Relaxed surfaces of La4Cu2Si3PdClH (R3m)

Miller indices refer to the conventional cell with roughly a = 4.2 Å, c = 48.6 Å. A slab's termination, or an adsorbate's site, needn't be the most stable one. Unless it was free, the lattice is the bulk crystal's, which may come from another functional.

A (0001) slab (1 Cl, 2 Cu, 1 H, 4 La, 1 Pd and 3 Si atoms), relaxed in PBEsol with the first 4 atoms held:
12
Lattice="4.2112 0 0 -2.1056 3.647 0 0 0 29.643" pbc="T T F"
La 0 2.431 11.972
Cu 2.106 1.216 13.976
Si 0 0 14.139
La 0 2.431 16.032
H 0 0 7.079
La 0 2.431 7.975
Pd 0 0 9.919
Si 2.106 1.216 9.917
Cu 0 0 18.069
Si 2.106 1.216 18.2
La 0 2.431 20.066
Cl 0 0 21.687

A (0001) slab (2 Cl, 4 Cu, 2 H, 8 La, 2 Pd and 6 Si atoms), relaxed in PBEsol with the first 8 atoms held:
24
Lattice="4.2112 0 0 0 7.2941 0 0 0 31.4196" pbc="T T F"
La 2.106 1.216 13.749
La 0 4.863 13.749
Cu 0 0 15.753
Cu 2.106 3.647 15.753
Si 0 2.431 15.916
Si 2.106 6.078 15.916
La 2.106 1.216 17.808
La 0 4.863 17.808
Cl 0 7.243 7.908
H 0 2.509 9.508
La 2.106 1.127 9.608
H 2.106 6.013 9.607
La 0 4.94 9.729
Pd 0 2.43 11.433
Pd 2.106 6.077 11.523
Si 0 0.016 11.862
Si 2.106 3.632 11.861
Cu 0 2.413 19.87
Si 2.106 3.637 19.969
Si 0 0.003 20.051
Cu 2.106 6.088 20.054
La 0 4.782 21.793
La 2.106 1.279 21.869
Cl 0 2.472 23.581
